Relaxed crystal structures

K2Sb3 (Fmmm), relaxed in r2SCAN+rVV10:
{"group": "Fmmm", "cell": {"a": 8.937, "b": 15.806, "c": 10.636}, "sites": [["K", "8f", 0.25, 0.25, 0.25], ["K", "8i", 0, 0, 0.2336], ["Sb", "8h", 0, 0.1751, 0], ["Sb", "16o", 0.2732, 0.0882, 0]]}

K3Sb2 (C2/m), relaxed in r2SCAN+rVV10:
{"group": "C2/m", "cell": {"a": 16.491, "b": 5.741, "c": 9.643, "beta": 114.18}, "sites": [["K", "4i", 0.1108, 0, 0.9872], ["K", "4i", 0.3547, 0, 0.2302], ["K", "4i", 0.1577, 0, 0.3884], ["Sb", "4i", 0.546, 0, 0.166], ["Sb", "4i", 0.728, 0, 0.2102]]}

K2Sb (R-3m), relaxed in r2SCAN+rVV10:
{"group": "R-3m", "cell": {"a": 5.887, "c": 23.72}, "sites": [["K", "6c", 0, 0, 0.1402], ["K", "6c", 0, 0, 0.2938], ["Sb", "6c", 0, 0, 0.438]]}

KSb (P212121), relaxed in r2SCAN+rVV10:
{"group": "P2_12_12_1", "cell": {"a": 7.052, "b": 6.99, "c": 12.352}, "sites": [["K", "4a", 0.407, 0.9215, 0.0391], ["K", "4a", 0.1545, 0.6558, 0.3296], ["Sb", "4a", 0.2939, 0.1568, 0.2861], ["Sb", "4a", 0.4157, 0.4227, 0.1231]]}

K5Sb3 (Cmcm), relaxed in r2SCAN+rVV10:
{"group": "Cmcm", "cell": {"a": 5.748, "b": 11.333, "c": 19.385}, "sites": [["K", "4c", 0, 0.2518, 0.25], ["K", "8f", 0, 0.5049, 0.3553], ["K", "8f", 0, 0.1546, 0.4438], ["Sb", "4c", 0, 0.9491, 0.25], ["Sb", "8f", 0, 0.8193, 0.3784]]}

K3Sb7 (R3m), relaxed in r2SCAN+rVV10:
{"group": "R3m", "cell": {"a": 11.635, "c": 9.631}, "sites": [["K", "9b", 0.1338, 0.8662, 0], ["Sb", "3a", 0, 0, 0.7443], ["Sb", "9b", 0.0839, 0.9161, 0.3488], ["Sb", "9b", 0.126, 0.874, 0.6198]]}

KSb (P42), relaxed in r2SCAN+rVV10:
{"group": "P4_2", "cell": {"a": 6.879, "c": 12.82}, "sites": [["K", "4d", 0.309, 0.328, 0.405], ["K", "4d", 0.1315, 0.2593, 0.1333], ["Sb", "4d", 0.8489, 0.1565, 0.3628], ["Sb", "4d", 0.3786, 0.8269, 0.1818]]}
